Relaxed structures from a DFT study of atomic H adsorbed on a free monolayer of WS2

They can include metastable forms and reference structures, such as a clean host or a free molecule. Learned potentials proposed many of the starting structures, and made any amorphous part.

A slab (HS32W16, net moment 1 μB), relaxed in r2SCAN+rVV10 with the first atom held:
49
Lattice="12.6823 0 0 -6.3411 10.9832 0 0 0 20" pbc="T T F"
S 1.585 0.915 5
S 4.731 0.935 5.037
S 7.901 0.936 5.032
S 11.062 0.894 5.02
S -0.036 3.676 5.037
S 3.131 3.675 5.036
S 6.3 3.681 5.034
S 9.443 3.696 5.02
S 1.547 6.419 5.036
S 4.719 6.421 5.036
S 7.89 6.435 5.034
S -1.617 6.459 5
S -3.199 9.172 5.037
S -0.026 9.175 5.037
S 3.137 9.161 5.034
S 6.316 9.162 5.034
W 0.031 1.763 6.598
W 3.136 1.841 6.598
W 6.318 1.85 6.598
W 9.472 1.845 6.598
H -1.571 2.792 6.598
W 1.553 4.593 6.598
W 4.715 4.591 6.598
W 7.876 4.608 6.598
W -1.66 4.688 6.598
W -3.192 7.341 6.597
W -0.039 7.34 6.598
W 3.132 7.333 6.598
W 6.308 7.339 6.597
W -4.781 10.093 6.597
W -1.613 10.088 6.598
W 1.559 10.092 6.598
W 4.728 10.063 6.597
S 1.585 0.915 8.195
S 4.731 0.935 8.158
S 7.901 0.936 8.163
S 11.062 0.894 8.175
S -0.036 3.676 8.159
S 3.131 3.675 8.159
S 6.3 3.681 8.161
S 9.443 3.696 8.175
S 1.547 6.419 8.159
S 4.719 6.421 8.159
S 7.89 6.435 8.161
S -1.617 6.459 8.194
S -3.199 9.172 8.158
S -0.026 9.175 8.158
S 3.137 9.161 8.161
S 6.316 9.162 8.161

A slab (HS32W16, net moment 1 μB), relaxed in r2SCAN+rVV10 with the first atom held:
49
Lattice="12.6823 0 0 -6.3411 10.9832 0 0 0 20" pbc="T T F"
S 1.585 0.915 5
S 4.746 0.9 5.018
S 7.92 0.935 4.966
S 11.097 0.919 4.985
S -0.003 3.666 5
S 3.161 3.659 5.009
S 6.329 3.656 5.001
S 9.506 3.669 4.989
S -1.586 6.414 5.015
S 1.565 6.411 5.018
S 4.743 6.403 5.001
S 7.92 6.407 4.998
S -0.02 9.144 5.038
S 3.182 9.143 4.966
S 6.343 9.149 4.989
S -3.167 9.154 5.015
W 9.506 1.834 6.543
W 1.612 10.086 6.496
W 4.753 10.066 6.543
W -0.005 1.831 6.557
W 3.163 1.827 6.572
W 6.337 1.821 6.562
W -1.595 4.57 6.561
W 1.576 4.576 6.572
W 4.748 4.575 6.566
W 7.918 4.574 6.558
W -3.184 7.317 6.571
W -0.018 7.319 6.604
W 3.158 7.328 6.562
W 6.332 7.321 6.558
W -4.769 10.067 6.561
W -1.6 10.059 6.604
S 1.57 0.914 8.127
S 4.75 0.927 8.141
S 7.928 0.899 8.103
S 11.087 0.912 8.107
S -0.012 3.654 8.127
S 3.164 3.661 8.131
S 6.337 3.656 8.122
S 9.5 3.65 8.118
S -1.612 6.383 8.137
S 1.59 6.401 8.141
S 4.747 6.411 8.122
S 7.909 6.4 8.126
S -3.207 9.147 8.136
S 3.154 9.167 8.103
S 6.323 9.152 8.118
S -0.103 9.097 8.272
H -0.992 8.583 9.249

A slab (HS32W16, net moment 1 μB), relaxed in r2SCAN+rVV10 with the first atom held:
49
Lattice="12.6823 0 0 -6.3411 10.9832 0 0 0 20" pbc="T T F"
S 1.585 0.915 5
S 4.756 0.916 4.999
S 7.927 0.916 4.999
S 11.098 0.916 4.999
S 0 3.661 4.999
S 3.171 3.661 4.999
S 6.342 3.662 4.999
S 9.512 3.662 4.999
S -1.585 6.407 4.999
S 1.586 6.407 4.999
S 4.756 6.407 4.999
S 7.927 6.407 4.999
S -3.17 9.153 4.999
S 0 9.153 4.999
S 3.171 9.153 4.999
S 6.342 9.153 4.999
W 0 1.831 6.562
W 3.171 1.831 6.561
W 6.342 1.831 6.561
W 9.512 1.831 6.561
W -1.585 4.577 6.561
W 1.586 4.577 6.561
W 4.756 4.577 6.561
W 7.927 4.577 6.561
W -3.17 7.323 6.561
W 0.001 7.323 6.561
W 3.171 7.323 6.561
W 6.342 7.323 6.561
W -4.755 10.068 6.562
W -1.585 10.069 6.561
W 1.586 10.068 6.561
W 4.756 10.068 6.561
S 1.586 0.916 8.124
S 4.756 0.916 8.124
S 7.927 0.916 8.123
S 11.097 0.916 8.124
S 0 3.662 8.124
S 3.171 3.662 8.124
S 6.342 3.662 8.123
S 9.512 3.662 8.123
S -1.585 6.407 8.123
S 1.586 6.407 8.123
S 4.756 6.407 8.123
S 7.927 6.407 8.124
S -3.17 9.153 8.124
S 0.001 9.153 8.123
S 3.171 9.153 8.123
S 6.341 9.153 8.124
H -0.47 7.38 10.32
